Relaxed structures: P21/m HfTe3(001) on Fm-3m Rh(100)

2 cells of HfTe3(001) on 6 of Rh(100), with [010] along [001]; the film is strained by −3.5% and −3.6% in the plane and +2.6% along its normal. The learned potential PET-MAD placed the film on the substrate, for up to three pairs of terminations. DFT then relaxed up to 6 Å on each side of the interface, with the rest of the substrate held and the rest of the film rigid, and the same atoms of each slab alone.

The interface (8 Hf, 42 Rh and 24 Te atoms), relaxed in r2SCAN+rVV10:
74
Lattice="2.6831 2.6831 0 -8.0494 8.0494 0 0 0 44.8" pbc="T T F"
Rh -2.678 2.68 7.016
Rh 0.005 2.68 7.016
Rh -5.361 5.363 7.016
Rh -2.678 5.363 7.016
Rh -8.044 8.046 7.016
Rh -5.361 8.046 7.016
Rh -1.34 1.339 8.824
Rh -4.023 4.023 8.824
Rh -1.34 4.022 8.824
Rh -6.706 6.706 8.824
Rh -4.023 6.706 8.824
Rh -6.706 9.389 8.824
Rh 0.001 0 10.717
Rh -2.683 2.683 10.717
Rh 0.001 2.683 10.717
Rh -5.366 5.366 10.717
Rh -2.683 5.366 10.717
Rh -5.366 8.049 10.717
Rh -1.342 1.342 12.612
Rh 1.342 1.342 12.612
Rh -4.025 4.025 12.612
Rh -1.342 4.025 12.612
Rh -6.708 6.708 12.612
Rh -4.025 6.708 12.612
Rh 0.013 2.672 14.504
Rh -2.683 5.361 14.471
Rh 0.001 5.363 14.514
Rh -8.046 8.048 14.501
Rh -2.686 8.049 14.502
Rh -5.381 8.065 14.515
Rh -1.346 6.705 16.337
Rh -1.333 1.334 16.392
Rh -1.319 4.002 16.366
Rh -4.05 6.731 16.359
Rh -4.031 9.396 16.39
Rh 1.339 1.348 16.463
Rh -2.699 5.361 18.206
Rh 0.01 5.355 18.185
Rh -2.711 8.066 18.162
Rh -8.038 8.055 18.299
Rh -0.036 2.732 18.397
Rh -5.303 7.984 18.456
Te -1.37 6.693 19.932
Te -6.664 9.394 20.169
Te -0.851 3.396 20.845
Te -4.667 7.16 20.889
Hf -4.427 9.616 22.409
Hf -0.335 5.56 22.546
Te 1.682 3.54 23.546
Te -2.34 7.553 23.571
Te -5.695 8.216 24.605
Te -1.653 4.191 24.7
Hf 0.362 2.17 25.81
Hf -3.663 6.195 25.81
Te 0.733 4.523 27.539
Te -1.341 6.513 27.513
Te -3.291 8.548 27.539
Te -5.365 10.538 27.513
Te 0.422 2.143 31.017
Te -1.655 4.143 30.97
Te -3.603 6.168 31.017
Te -5.679 8.168 30.97
Hf -1.275 6.483 32.71
Hf -5.299 10.507 32.71
Te 0.741 4.475 33.91
Te -3.283 8.499 33.91
Te -2.614 5.143 34.935
Te -6.639 9.167 34.935
Hf -0.605 3.137 36.135
Hf -4.63 7.162 36.135
Te 1.73 3.473 37.846
Te -2.294 7.498 37.846
Te -0.253 5.478 37.852
Te -4.278 9.503 37.852

The strained slab of P21/m HfTe3(001) alone (8 Hf and 24 Te atoms), relaxed in r2SCAN+rVV10:
32
Lattice="2.6831 2.6831 0 -8.0494 8.0494 0 0 0 30.24" pbc="T T F"
Te -0.716 3.211 6.514
Te -2.689 5.188 6.519
Te -4.741 7.237 6.514
Te -6.713 9.212 6.519
Hf -0.36 5.54 8.278
Hf -4.384 9.565 8.278
Te 1.652 3.529 9.451
Te -2.373 7.553 9.451
Te -1.701 4.199 10.483
Te -5.726 8.223 10.483
Hf 0.31 2.187 11.668
Hf -3.714 6.212 11.668
Te 0.682 4.54 13.397
Te -1.392 6.53 13.371
Te -3.342 8.565 13.397
Te -5.417 10.555 13.371
Te -1.706 4.16 16.828
Te -5.731 8.185 16.828
Te 0.371 2.16 16.875
Te -3.654 6.185 16.875
Hf -1.326 6.5 18.568
Hf -5.351 10.524 18.568
Te 0.69 4.492 19.768
Te -3.334 8.517 19.768
Te -2.665 5.16 20.793
Te -6.69 9.184 20.793
Hf -0.657 3.154 21.993
Hf -4.681 7.179 21.993
Te 1.679 3.491 23.704
Te -0.304 5.496 23.71
Te -2.346 7.515 23.704
Te -4.329 9.52 23.71
